Relaxed structures from a DFT study of an adlayer of SiH on Mo(111)

They can include metastable forms and reference structures, such as a clean host or a free molecule. Learned potentials proposed many of the starting structures, and made any amorphous part.

A slab (HMo84Si), relaxed in rev-vdW-DF2 with the first 42 atoms held:
86
Lattice="11.7814 0 0 -5.8907 10.203 0 0 0 27.5" pbc="T T F"
Mo 9.257 0.486 6
Mo 1.683 1.943 6
Mo 5.891 3.401 6
Mo -1.683 4.859 6
Mo 2.525 6.316 6
Mo 6.732 7.774 6
Mo -0.841 9.231 6
Mo 6.732 0.972 6.909
Mo -0.841 2.429 6.909
Mo 3.366 3.887 6.909
Mo 7.574 5.344 6.909
Mo 0 6.802 6.909
Mo 4.208 8.26 6.909
Mo -3.366 9.717 6.909
Mo 0 0 7.818
Mo 4.208 1.458 7.818
Mo 8.415 2.915 7.818
Mo 0.842 4.373 7.818
Mo 5.049 5.83 7.818
Mo -2.525 7.288 7.818
Mo 1.683 8.745 7.818
Mo 9.257 0.486 8.727
Mo 1.683 1.943 8.727
Mo 5.891 3.401 8.727
Mo -1.683 4.859 8.727
Mo 2.525 6.316 8.727
Mo 6.732 7.774 8.727
Mo -0.841 9.231 8.727
Mo 6.732 0.972 9.636
Mo -0.841 2.429 9.636
Mo 3.366 3.887 9.636
Mo 7.574 5.344 9.636
Mo 0 6.802 9.636
Mo 4.208 8.26 9.636
Mo -3.366 9.717 9.636
Mo 0 0 10.545
Mo 4.208 1.458 10.545
Mo 8.415 2.915 10.545
Mo 0.842 4.373 10.545
Mo 5.049 5.83 10.545
Mo -2.525 7.288 10.545
Mo 1.683 8.745 10.545
Mo 1.683 1.944 11.433
Mo 9.256 0.485 11.47
Mo 5.896 3.399 11.469
Mo -1.688 4.862 11.469
Mo 2.529 6.321 11.468
Mo 6.732 7.771 11.471
Mo -0.84 9.228 11.472
Mo 6.735 0.97 12.407
Mo -0.851 2.429 12.391
Mo 3.371 3.888 12.391
Mo 7.572 5.34 12.405
Mo -0.008 6.804 12.399
Mo 4.207 8.253 12.406
Mo -3.366 9.712 12.396
Mo 11.774 0 13.284
Mo 4.208 1.458 13.285
Mo 8.427 2.911 13.307
Mo 0.833 4.388 13.261
Mo 5.036 5.815 13.304
Mo -2.533 7.296 13.305
Mo 1.68 8.741 13.295
Mo 1.673 1.96 14.088
Mo 9.261 0.476 14.295
Mo 5.894 3.387 14.294
Mo -1.671 4.862 14.284
Mo 2.502 6.296 14.285
Mo 6.716 7.769 14.291
Mo -0.846 9.242 14.299
Mo 6.746 0.961 15.033
Mo 7.571 5.337 15.027
Mo -0.011 6.808 15.027
Mo 4.196 8.235 15.029
Mo -0.833 2.425 15.064
Mo 3.357 3.87 15.061
Mo -3.374 9.711 15.05
Mo 1.679 8.735 15.746
Mo 0.007 0.028 15.776
Mo 4.173 1.472 15.776
Mo 8.407 2.912 15.761
Mo 0.827 4.374 15.815
Mo 5.043 5.824 15.757
Mo -2.538 7.276 15.762
Si 1.669 1.958 16.595
H 1.18 3.36 17.393

A slab (HMo84Si), relaxed in rev-vdW-DF2 with the first 42 atoms held:
86
Lattice="11.7814 0 0 -5.8907 10.203 0 0 0 27.5" pbc="T T F"
Mo 9.257 0.486 6
Mo 1.683 1.943 6
Mo 5.891 3.401 6
Mo -1.683 4.859 6
Mo 2.525 6.316 6
Mo 6.732 7.774 6
Mo -0.841 9.231 6
Mo 6.732 0.972 6.909
Mo -0.841 2.429 6.909
Mo 3.366 3.887 6.909
Mo 7.574 5.344 6.909
Mo 0 6.802 6.909
Mo 4.208 8.26 6.909
Mo -3.366 9.717 6.909
Mo 0 0 7.818
Mo 4.208 1.458 7.818
Mo 8.415 2.915 7.818
Mo 0.842 4.373 7.818
Mo 5.049 5.83 7.818
Mo -2.525 7.288 7.818
Mo 1.683 8.745 7.818
Mo 9.257 0.486 8.727
Mo 1.683 1.943 8.727
Mo 5.891 3.401 8.727
Mo -1.683 4.859 8.727
Mo 2.525 6.316 8.727
Mo 6.732 7.774 8.727
Mo -0.841 9.231 8.727
Mo 6.732 0.972 9.636
Mo -0.841 2.429 9.636
Mo 3.366 3.887 9.636
Mo 7.574 5.344 9.636
Mo 0 6.802 9.636
Mo 4.208 8.26 9.636
Mo -3.366 9.717 9.636
Mo 0 0 10.545
Mo 4.208 1.458 10.545
Mo 8.415 2.915 10.545
Mo 0.842 4.373 10.545
Mo 5.049 5.83 10.545
Mo -2.525 7.288 10.545
Mo 1.683 8.745 10.545
Mo 9.255 0.486 11.441
Mo 1.69 1.944 11.468
Mo 5.887 3.409 11.469
Mo -1.684 4.859 11.468
Mo 2.522 6.31 11.47
Mo 6.733 7.774 11.469
Mo -0.843 9.231 11.467
Mo 6.716 0.973 12.389
Mo -0.833 2.435 12.388
Mo 3.365 3.882 12.405
Mo 7.566 5.345 12.401
Mo -0.002 6.793 12.4
Mo 4.212 8.243 12.39
Mo -3.362 9.716 12.401
Mo 4.226 1.459 13.305
Mo 8.405 2.929 13.29
Mo 0.825 4.35 13.304
Mo 5.031 5.852 13.307
Mo -2.528 7.286 13.287
Mo 1.669 8.734 13.288
Mo -5.882 10.2 13.286
Mo 9.253 0.484 14.09
Mo 1.686 1.932 14.298
Mo 5.886 3.411 14.298
Mo -1.691 4.854 14.298
Mo 2.51 6.312 14.298
Mo 6.724 7.778 14.303
Mo -0.841 9.236 14.298
Mo 3.359 3.884 15.029
Mo 7.552 5.378 15.027
Mo -0.023 6.772 15.023
Mo -3.338 9.711 15.027
Mo 6.762 0.968 15.07
Mo -0.866 2.397 15.07
Mo 4.185 8.293 15.072
Mo -2.529 7.286 15.745
Mo 4.201 1.462 15.764
Mo 8.397 2.94 15.753
Mo 0.835 4.364 15.761
Mo 5.027 5.827 15.762
Mo 1.653 8.724 15.759
Mo -5.877 10.198 15.756
Si 9.252 0.488 16.637
H 9.208 0.482 18.15

A slab (H4Mo84Si4), relaxed in rev-vdW-DF2 with the first 42 atoms held:
92
Lattice="11.7814 0 0 -5.8907 10.203 0 0 0 27.5" pbc="T T F"
Mo 9.257 0.486 6
Mo 1.683 1.943 6
Mo 5.891 3.401 6
Mo -1.683 4.859 6
Mo 2.525 6.316 6
Mo 6.732 7.774 6
Mo -0.841 9.231 6
Mo 6.732 0.972 6.909
Mo -0.841 2.429 6.909
Mo 3.366 3.887 6.909
Mo 7.574 5.344 6.909
Mo 0 6.802 6.909
Mo 4.208 8.26 6.909
Mo -3.366 9.717 6.909
Mo 0 0 7.818
Mo 4.208 1.458 7.818
Mo 8.415 2.915 7.818
Mo 0.842 4.373 7.818
Mo 5.049 5.83 7.818
Mo -2.525 7.288 7.818
Mo 1.683 8.745 7.818
Mo 9.257 0.486 8.727
Mo 1.683 1.943 8.727
Mo 5.891 3.401 8.727
Mo -1.683 4.859 8.727
Mo 2.525 6.316 8.727
Mo 6.732 7.774 8.727
Mo -0.841 9.231 8.727
Mo 6.732 0.972 9.636
Mo -0.841 2.429 9.636
Mo 3.366 3.887 9.636
Mo 7.574 5.344 9.636
Mo 0 6.802 9.636
Mo 4.208 8.26 9.636
Mo -3.366 9.717 9.636
Mo 0 0 10.545
Mo 4.208 1.458 10.545
Mo 8.415 2.915 10.545
Mo 0.842 4.373 10.545
Mo 5.049 5.83 10.545
Mo -2.525 7.288 10.545
Mo 1.683 8.745 10.545
Mo 1.679 1.943 11.448
Mo 5.896 3.401 11.446
Mo -1.683 4.856 11.449
Mo -0.838 9.23 11.449
Mo 9.26 0.476 11.487
Mo 2.528 6.322 11.482
Mo 6.728 7.778 11.479
Mo 6.743 0.967 12.393
Mo -0.841 2.427 12.389
Mo 3.36 3.9 12.384
Mo 7.571 5.342 12.385
Mo -0.002 6.806 12.382
Mo 4.207 8.259 12.421
Mo -3.378 9.718 12.382
Mo 0.005 0 13.334
Mo 4.199 1.47 13.264
Mo 8.422 2.898 13.312
Mo 0.851 4.396 13.295
Mo 5.05 5.825 13.3
Mo -2.55 7.293 13.285
Mo 1.673 8.737 13.333
Mo 1.705 1.961 14.091
Mo 5.874 3.389 14.092
Mo -1.677 4.867 14.091
Mo -0.873 9.237 14.095
Mo 9.259 0.469 14.281
Mo 2.526 6.3 14.268
Mo 6.734 7.744 14.259
Mo 4.209 8.237 15.047
Mo 6.73 0.933 15.11
Mo -0.804 2.415 15.109
Mo 3.381 3.88 15.127
Mo 7.57 5.297 15.12
Mo -0.025 6.801 15.116
Mo -3.378 9.709 15.118
Mo 0.033 0.043 15.816
Mo 8.399 2.95 15.823
Mo 1.611 8.755 15.817
Mo 4.197 1.47 15.897
Mo 0.789 4.366 15.879
Mo 5.046 5.812 15.852
Mo -2.506 7.293 15.874
Si 1.725 2.009 16.617
Si 5.888 3.382 16.619
Si -1.715 4.881 16.618
Si -0.943 9.272 16.625
H 5.405 4.786 17.417
H -2.204 6.278 17.442
H 4.533 0.49 17.474
H 1.167 3.367 17.451

A slab (H4Mo84Si4), relaxed in rev-vdW-DF2 with the first 42 atoms held:
92
Lattice="11.7814 0 0 -5.8907 10.203 0 0 0 27.5" pbc="T T F"
Mo 9.257 0.486 6
Mo 1.683 1.943 6
Mo 5.891 3.401 6
Mo -1.683 4.859 6
Mo 2.525 6.316 6
Mo 6.732 7.774 6
Mo -0.841 9.231 6
Mo 6.732 0.972 6.909
Mo -0.841 2.429 6.909
Mo 3.366 3.887 6.909
Mo 7.574 5.344 6.909
Mo 0 6.802 6.909
Mo 4.208 8.26 6.909
Mo -3.366 9.717 6.909
Mo 0 0 7.818
Mo 4.208 1.458 7.818
Mo 8.415 2.915 7.818
Mo 0.842 4.373 7.818
Mo 5.049 5.83 7.818
Mo -2.525 7.288 7.818
Mo 1.683 8.745 7.818
Mo 9.257 0.486 8.727
Mo 1.683 1.943 8.727
Mo 5.891 3.401 8.727
Mo -1.683 4.859 8.727
Mo 2.525 6.316 8.727
Mo 6.732 7.774 8.727
Mo -0.841 9.231 8.727
Mo 6.732 0.972 9.636
Mo -0.841 2.429 9.636
Mo 3.366 3.887 9.636
Mo 7.574 5.344 9.636
Mo 0 6.802 9.636
Mo 4.208 8.26 9.636
Mo -3.366 9.717 9.636
Mo 0 0 10.545
Mo 4.208 1.458 10.545
Mo 8.415 2.915 10.545
Mo 0.842 4.373 10.545
Mo 5.049 5.83 10.545
Mo -2.525 7.288 10.545
Mo 1.683 8.745 10.545
Mo 9.265 0.484 11.448
Mo 5.891 3.406 11.446
Mo 2.522 6.313 11.45
Mo -0.846 9.228 11.448
Mo 1.681 1.939 11.485
Mo -1.678 4.856 11.483
Mo 6.739 7.774 11.483
Mo 6.723 0.979 12.366
Mo -0.831 2.428 12.405
Mo 3.355 3.89 12.383
Mo 7.579 5.352 12.402
Mo -0.005 6.795 12.388
Mo 4.215 8.265 12.384
Mo -3.371 9.713 12.406
Mo 4.205 1.474 13.293
Mo 8.407 2.916 13.281
Mo 0.836 4.361 13.34
Mo 5.041 5.857 13.285
Mo -2.524 7.267 13.328
Mo 1.674 8.762 13.27
Mo -5.877 10.186 13.333
Mo 9.234 0.485 14.089
Mo 5.883 3.413 14.089
Mo 2.53 6.34 14.096
Mo -0.829 9.238 14.092
Mo 1.708 1.925 14.272
Mo -1.702 4.818 14.272
Mo 6.719 7.742 14.273
Mo 6.723 0.972 15.141
Mo -0.851 2.374 15.084
Mo 3.367 3.903 15.112
Mo 7.554 5.31 15.088
Mo 0.001 6.778 15.116
Mo 4.203 8.265 15.126
Mo -3.325 9.683 15.087
Mo 11.726 0.016 15.815
Mo 0.874 4.411 15.818
Mo -2.485 7.326 15.808
Mo 4.261 1.486 15.877
Mo 8.339 2.891 15.878
Mo 4.981 5.828 15.881
Mo 1.66 8.768 15.896
Si 9.212 0.512 16.613
Si 5.871 3.475 16.621
Si 2.514 6.401 16.628
Si -0.837 9.272 16.623
H 4.587 0.473 17.448
H 8.729 1.901 17.451
H 5.347 4.85 17.461
H 1.99 7.789 17.474

A slab (H4Mo84Si4), relaxed in rev-vdW-DF2 with the first 42 atoms held:
92
Lattice="11.7814 0 0 -5.8907 10.203 0 0 0 27.5" pbc="T T F"
Mo 9.257 0.486 6
Mo 1.683 1.943 6
Mo 5.891 3.401 6
Mo -1.683 4.859 6
Mo 2.525 6.316 6
Mo 6.732 7.774 6
Mo -0.841 9.231 6
Mo 6.732 0.972 6.909
Mo -0.841 2.429 6.909
Mo 3.366 3.887 6.909
Mo 7.574 5.344 6.909
Mo 0 6.802 6.909
Mo 4.208 8.26 6.909
Mo -3.366 9.717 6.909
Mo 0 0 7.818
Mo 4.208 1.458 7.818
Mo 8.415 2.915 7.818
Mo 0.842 4.373 7.818
Mo 5.049 5.83 7.818
Mo -2.525 7.288 7.818
Mo 1.683 8.745 7.818
Mo 9.257 0.486 8.727
Mo 1.683 1.943 8.727
Mo 5.891 3.401 8.727
Mo -1.683 4.859 8.727
Mo 2.525 6.316 8.727
Mo 6.732 7.774 8.727
Mo -0.841 9.231 8.727
Mo 6.732 0.972 9.636
Mo -0.841 2.429 9.636
Mo 3.366 3.887 9.636
Mo 7.574 5.344 9.636
Mo 0 6.802 9.636
Mo 4.208 8.26 9.636
Mo -3.366 9.717 9.636
Mo 0 0 10.545
Mo 4.208 1.458 10.545
Mo 8.415 2.915 10.545
Mo 0.842 4.373 10.545
Mo 5.049 5.83 10.545
Mo -2.525 7.288 10.545
Mo 1.683 8.745 10.545
Mo 2.521 6.315 11.446
Mo 6.736 7.775 11.447
Mo -0.84 9.231 11.45
Mo 9.26 0.494 11.484
Mo 1.683 1.941 11.481
Mo 5.891 3.4 11.45
Mo -1.686 4.852 11.483
Mo 6.731 0.975 12.39
Mo -0.843 2.426 12.413
Mo 3.352 3.881 12.389
Mo 7.582 5.34 12.393
Mo 0.005 6.794 12.388
Mo 4.201 8.268 12.38
Mo -3.367 9.711 12.388
Mo 4.185 1.457 13.308
Mo 8.41 2.912 13.336
Mo 0.836 4.368 13.308
Mo 5.037 5.84 13.263
Mo -2.516 7.27 13.313
Mo 1.701 8.758 13.292
Mo 5.884 10.201 13.307
Mo 5.869 3.421 14.091
Mo 2.532 6.315 14.092
Mo 6.709 7.768 14.09
Mo -0.821 9.219 14.086
Mo 9.258 0.465 14.27
Mo 1.657 1.93 14.26
Mo -1.668 4.85 14.274
Mo -0.838 2.42 15.049
Mo 6.707 0.996 15.108
Mo 3.344 3.889 15.116
Mo 7.576 5.312 15.106
Mo 0.027 6.8 15.119
Mo 4.224 8.268 15.129
Mo -3.386 9.682 15.109
Mo 4.223 1.448 15.823
Mo 8.357 2.932 15.822
Mo -2.544 7.319 15.821
Mo 0.852 4.383 15.863
Mo 5.032 5.838 15.892
Mo 1.648 8.708 15.881
Mo 5.887 10.176 15.874
Si 5.801 3.433 16.61
Si 2.558 6.355 16.618
Si 6.729 7.727 16.616
Si -0.864 9.244 16.601
H 1.603 5.239 17.422
H 0.59 8.935 17.423
H 6.277 9.146 17.424
H 5.366 4.857 17.459

A slab (H4Mo84Si4), relaxed in rev-vdW-DF2 with the first 42 atoms held:
92
Lattice="11.7814 0 0 -5.8907 10.203 0 0 0 27.5" pbc="T T F"
Mo 9.257 0.486 6
Mo 1.683 1.943 6
Mo 5.891 3.401 6
Mo -1.683 4.859 6
Mo 2.525 6.316 6
Mo 6.732 7.774 6
Mo -0.841 9.231 6
Mo 6.732 0.972 6.909
Mo -0.841 2.429 6.909
Mo 3.366 3.887 6.909
Mo 7.574 5.344 6.909
Mo 0 6.802 6.909
Mo 4.208 8.26 6.909
Mo -3.366 9.717 6.909
Mo 0 0 7.818
Mo 4.208 1.458 7.818
Mo 8.415 2.915 7.818
Mo 0.842 4.373 7.818
Mo 5.049 5.83 7.818
Mo -2.525 7.288 7.818
Mo 1.683 8.745 7.818
Mo 9.257 0.486 8.727
Mo 1.683 1.943 8.727
Mo 5.891 3.401 8.727
Mo -1.683 4.859 8.727
Mo 2.525 6.316 8.727
Mo 6.732 7.774 8.727
Mo -0.841 9.231 8.727
Mo 6.732 0.972 9.636
Mo -0.841 2.429 9.636
Mo 3.366 3.887 9.636
Mo 7.574 5.344 9.636
Mo 0 6.802 9.636
Mo 4.208 8.26 9.636
Mo -3.366 9.717 9.636
Mo 0 0 10.545
Mo 4.208 1.458 10.545
Mo 8.415 2.915 10.545
Mo 0.842 4.373 10.545
Mo 5.049 5.83 10.545
Mo -2.525 7.288 10.545
Mo 1.683 8.745 10.545
Mo 1.684 1.94 11.445
Mo 2.52 6.321 11.446
Mo 6.737 7.776 11.45
Mo 9.252 0.491 11.485
Mo 5.897 3.403 11.451
Mo -1.686 4.86 11.486
Mo -0.836 9.224 11.486
Mo 6.736 0.973 12.406
Mo -0.85 2.429 12.4
Mo 3.364 3.878 12.376
Mo 7.585 5.345 12.39
Mo -0.009 6.807 12.405
Mo 4.195 8.262 12.381
Mo -3.363 9.707 12.387
Mo 4.199 1.444 13.286
Mo 8.429 2.926 13.333
Mo 0.839 4.365 13.279
Mo 5.035 5.828 13.266
Mo -2.522 7.287 13.338
Mo 1.684 8.763 13.327
Mo 5.869 10.195 13.281
Mo 1.676 1.927 14.085
Mo 5.878 3.413 14.096
Mo 2.525 6.297 14.086
Mo 6.7 7.774 14.094
Mo 9.28 0.486 14.269
Mo -1.656 4.858 14.279
Mo -0.849 9.251 14.276
Mo 6.723 1.008 15.074
Mo -0.828 2.419 15.085
Mo 3.354 3.858 15.133
Mo 7.575 5.335 15.119
Mo 0.03 6.81 15.081
Mo 4.181 8.241 15.121
Mo -3.403 9.691 15.118
Mo 8.352 2.939 15.818
Mo -2.595 7.311 15.817
Mo 1.671 8.702 15.808
Mo 4.168 1.506 15.884
Mo 0.901 4.343 15.876
Mo 5.02 5.819 15.9
Mo -5.869 10.19 15.881
Si 1.641 1.918 16.609
Si 5.839 3.426 16.619
Si 2.523 6.308 16.609
Si 6.664 7.749 16.619
H 3.087 1.687 17.445
H 1.605 5.159 17.439
H 6.22 9.171 17.439
H 5.354 4.827 17.47

A slab (H7Mo84Si7), relaxed in rev-vdW-DF2 with the first 42 atoms held:
98
Lattice="11.7814 0 0 -5.8907 10.203 0 0 0 27.5" pbc="T T F"
Mo 9.257 0.486 6
Mo 1.683 1.943 6
Mo 5.891 3.401 6
Mo -1.683 4.859 6
Mo 2.525 6.316 6
Mo 6.732 7.774 6
Mo -0.841 9.231 6
Mo 6.732 0.972 6.909
Mo -0.841 2.429 6.909
Mo 3.366 3.887 6.909
Mo 7.574 5.344 6.909
Mo 0 6.802 6.909
Mo 4.208 8.26 6.909
Mo -3.366 9.717 6.909
Mo 0 0 7.818
Mo 4.208 1.458 7.818
Mo 8.415 2.915 7.818
Mo 0.842 4.373 7.818
Mo 5.049 5.83 7.818
Mo -2.525 7.288 7.818
Mo 1.683 8.745 7.818
Mo 9.257 0.486 8.727
Mo 1.683 1.943 8.727
Mo 5.891 3.401 8.727
Mo -1.683 4.859 8.727
Mo 2.525 6.316 8.727
Mo 6.732 7.774 8.727
Mo -0.841 9.231 8.727
Mo 6.732 0.972 9.636
Mo -0.841 2.429 9.636
Mo 3.366 3.887 9.636
Mo 7.574 5.344 9.636
Mo 0 6.802 9.636
Mo 4.208 8.26 9.636
Mo -3.366 9.717 9.636
Mo 0 0 10.545
Mo 4.208 1.458 10.545
Mo 8.415 2.915 10.545
Mo 0.842 4.373 10.545
Mo 5.049 5.83 10.545
Mo -2.525 7.288 10.545
Mo 1.683 8.745 10.545
Mo 9.259 0.485 11.464
Mo 1.685 1.943 11.464
Mo 5.893 3.4 11.464
Mo -1.681 4.858 11.464
Mo 2.526 6.315 11.464
Mo 6.734 7.773 11.464
Mo -0.84 9.231 11.464
Mo 6.731 0.974 12.387
Mo -0.842 2.432 12.387
Mo 3.365 3.889 12.387
Mo 7.573 5.347 12.387
Mo -0.001 6.804 12.387
Mo 4.207 8.262 12.387
Mo -3.367 9.72 12.387
Mo -0.002 0.005 13.304
Mo 4.205 1.462 13.304
Mo 8.413 2.92 13.304
Mo 0.839 4.377 13.304
Mo 5.047 5.835 13.304
Mo -2.527 7.292 13.304
Mo 1.681 8.75 13.304
Mo 9.254 0.487 14.106
Mo 1.681 1.945 14.106
Mo 5.888 3.402 14.106
Mo -1.686 4.86 14.106
Mo 2.522 6.317 14.106
Mo 6.73 7.775 14.106
Mo -0.844 9.232 14.106
Mo 6.738 0.954 15.177
Mo -0.836 2.412 15.177
Mo 3.372 3.87 15.178
Mo 7.579 5.327 15.178
Mo 0.005 6.784 15.178
Mo 4.213 8.242 15.177
Mo -3.361 9.7 15.178
Mo 11.772 0.011 15.919
Mo 4.199 1.468 15.919
Mo 8.406 2.926 15.919
Mo 0.833 4.383 15.919
Mo 5.04 5.841 15.919
Mo -2.533 7.298 15.919
Mo 1.674 8.756 15.919
Si 9.236 0.526 16.634
Si 1.663 1.984 16.634
Si 5.871 3.442 16.634
Si -1.703 4.899 16.634
Si 2.504 6.356 16.634
Si 6.712 7.814 16.634
Si -0.862 9.272 16.634
H 4.55 0.467 17.479
H 8.757 1.923 17.479
H 1.183 3.381 17.479
H 5.391 4.839 17.479
H -2.183 6.296 17.479
H 2.025 7.754 17.479
H 6.231 9.211 17.479

A slab (H7Mo84Si7), relaxed in rev-vdW-DF2 with the first 42 atoms held:
98
Lattice="11.7814 0 0 -5.8907 10.203 0 0 0 27.5" pbc="T T F"
Mo 9.257 0.486 6
Mo 1.683 1.943 6
Mo 5.891 3.401 6
Mo -1.683 4.859 6
Mo 2.525 6.316 6
Mo 6.732 7.774 6
Mo -0.841 9.231 6
Mo 6.732 0.972 6.909
Mo -0.841 2.429 6.909
Mo 3.366 3.887 6.909
Mo 7.574 5.344 6.909
Mo 0 6.802 6.909
Mo 4.208 8.26 6.909
Mo -3.366 9.717 6.909
Mo 0 0 7.818
Mo 4.208 1.458 7.818
Mo 8.415 2.915 7.818
Mo 0.842 4.373 7.818
Mo 5.049 5.83 7.818
Mo -2.525 7.288 7.818
Mo 1.683 8.745 7.818
Mo 9.257 0.486 8.727
Mo 1.683 1.943 8.727
Mo 5.891 3.401 8.727
Mo -1.683 4.859 8.727
Mo 2.525 6.316 8.727
Mo 6.732 7.774 8.727
Mo -0.841 9.231 8.727
Mo 6.732 0.972 9.636
Mo -0.841 2.429 9.636
Mo 3.366 3.887 9.636
Mo 7.574 5.344 9.636
Mo 0 6.802 9.636
Mo 4.208 8.26 9.636
Mo -3.366 9.717 9.636
Mo 0 0 10.545
Mo 4.208 1.458 10.545
Mo 8.415 2.915 10.545
Mo 0.842 4.373 10.545
Mo 5.049 5.83 10.545
Mo -2.525 7.288 10.545
Mo 1.683 8.745 10.545
Mo 9.259 0.488 11.465
Mo 1.686 1.939 11.465
Mo 5.891 3.404 11.465
Mo -1.684 4.859 11.464
Mo 2.525 6.314 11.465
Mo 6.732 7.778 11.466
Mo -0.838 9.229 11.464
Mo 6.735 0.971 12.388
Mo -0.844 2.428 12.384
Mo 3.365 3.886 12.393
Mo 7.572 5.348 12.387
Mo 0 6.802 12.394
Mo 4.209 8.26 12.384
Mo -3.366 9.718 12.39
Mo 11.777 0.004 13.315
Mo 4.21 1.455 13.302
Mo 8.416 2.915 13.31
Mo 0.832 4.364 13.303
Mo 5.053 5.839 13.307
Mo -2.532 7.292 13.303
Mo 1.693 8.746 13.304
Mo 9.262 0.487 14.105
Mo 1.674 1.941 14.103
Mo 5.896 3.404 14.102
Mo -1.695 4.857 14.101
Mo 2.525 6.315 14.099
Mo 6.726 7.784 14.109
Mo -0.837 9.233 14.103
Mo 3.366 3.887 15.149
Mo -0.002 6.798 15.141
Mo 6.722 0.958 15.172
Mo -0.847 2.419 15.208
Mo 7.58 5.321 15.185
Mo 4.216 8.251 15.201
Mo -3.377 9.712 15.177
Mo 11.777 0.002 15.939
Mo 4.204 1.475 15.92
Mo 8.402 2.911 15.925
Mo 0.832 4.382 15.929
Mo 5.045 5.831 15.925
Mo -2.529 7.295 15.918
Mo 1.674 8.745 15.93
Si 9.241 0.499 16.632
Si 1.681 1.967 16.623
Si 5.884 3.424 16.628
Si -1.703 4.871 16.626
Si 2.519 6.324 16.615
Si 6.732 7.792 16.637
Si -0.855 9.252 16.624
H 3.111 1.68 17.47
H 8.714 1.869 17.483
H 5.367 4.801 17.476
H 1.561 5.223 17.468
H -2.119 6.281 17.465
H 0.586 8.906 17.464
H 6.24 9.195 17.485

A slab (H7Mo84Si7), relaxed in rev-vdW-DF2 with the first 42 atoms held:
98
Lattice="11.7814 0 0 -5.8907 10.203 0 0 0 27.5" pbc="T T F"
Mo 9.257 0.486 6
Mo 1.683 1.943 6
Mo 5.891 3.401 6
Mo -1.683 4.859 6
Mo 2.525 6.316 6
Mo 6.732 7.774 6
Mo -0.841 9.231 6
Mo 6.732 0.972 6.909
Mo -0.841 2.429 6.909
Mo 3.366 3.887 6.909
Mo 7.574 5.344 6.909
Mo 0 6.802 6.909
Mo 4.208 8.26 6.909
Mo -3.366 9.717 6.909
Mo 0 0 7.818
Mo 4.208 1.458 7.818
Mo 8.415 2.915 7.818
Mo 0.842 4.373 7.818
Mo 5.049 5.83 7.818
Mo -2.525 7.288 7.818
Mo 1.683 8.745 7.818
Mo 9.257 0.486 8.727
Mo 1.683 1.943 8.727
Mo 5.891 3.401 8.727
Mo -1.683 4.859 8.727
Mo 2.525 6.316 8.727
Mo 6.732 7.774 8.727
Mo -0.841 9.231 8.727
Mo 6.732 0.972 9.636
Mo -0.841 2.429 9.636
Mo 3.366 3.887 9.636
Mo 7.574 5.344 9.636
Mo 0 6.802 9.636
Mo 4.208 8.26 9.636
Mo -3.366 9.717 9.636
Mo 0 0 10.545
Mo 4.208 1.458 10.545
Mo 8.415 2.915 10.545
Mo 0.842 4.373 10.545
Mo 5.049 5.83 10.545
Mo -2.525 7.288 10.545
Mo 1.683 8.745 10.545
Mo 9.256 0.486 11.463
Mo 1.683 1.943 11.464
Mo 5.891 3.403 11.465
Mo -1.678 4.857 11.464
Mo 2.526 6.313 11.464
Mo 6.734 7.772 11.465
Mo -0.84 9.234 11.464
Mo 6.727 0.972 12.39
Mo -0.843 2.431 12.393
Mo 3.365 3.887 12.387
Mo 7.566 5.345 12.386
Mo 0.001 6.802 12.39
Mo 4.208 8.259 12.383
Mo -3.367 9.717 12.392
Mo 4.21 1.462 13.307
Mo 8.406 2.921 13.304
Mo 0.844 4.372 13.326
Mo 5.052 5.837 13.315
Mo -2.528 7.29 13.289
Mo 1.682 8.747 13.306
Mo 5.88 10.195 13.301
Mo 9.248 0.482 14.099
Mo 1.683 1.928 14.095
Mo 5.883 3.409 14.108
Mo -1.708 4.878 14.105
Mo 2.54 6.329 14.097
Mo 6.741 7.771 14.113
Mo -0.848 9.222 14.111
Mo 6.737 0.951 15.185
Mo -0.838 2.429 15.155
Mo 3.38 3.878 15.195
Mo 7.579 5.336 15.197
Mo 0.009 6.777 15.163
Mo 4.203 8.248 15.204
Mo -3.366 9.721 15.151
Mo 11.771 0.008 15.93
Mo 4.201 1.458 15.922
Mo 8.404 2.92 15.916
Mo 0.835 4.372 15.855
Mo 5.043 5.835 15.935
Mo 1.664 8.74 15.923
Mo -2.537 7.294 15.984
Si 9.227 0.501 16.623
Si 1.669 1.954 16.613
Si 5.892 3.424 16.638
Si -1.674 4.857 16.626
Si 2.499 6.332 16.624
Si 6.693 7.807 16.628
Si -0.846 9.258 16.638
H 4.538 0.438 17.478
H 0.729 0.819 17.464
H 8.813 1.904 17.468
H 5.401 4.825 17.483
H -2.014 6.288 17.471
H -3.636 7.672 17.465
H 2.007 7.722 17.477
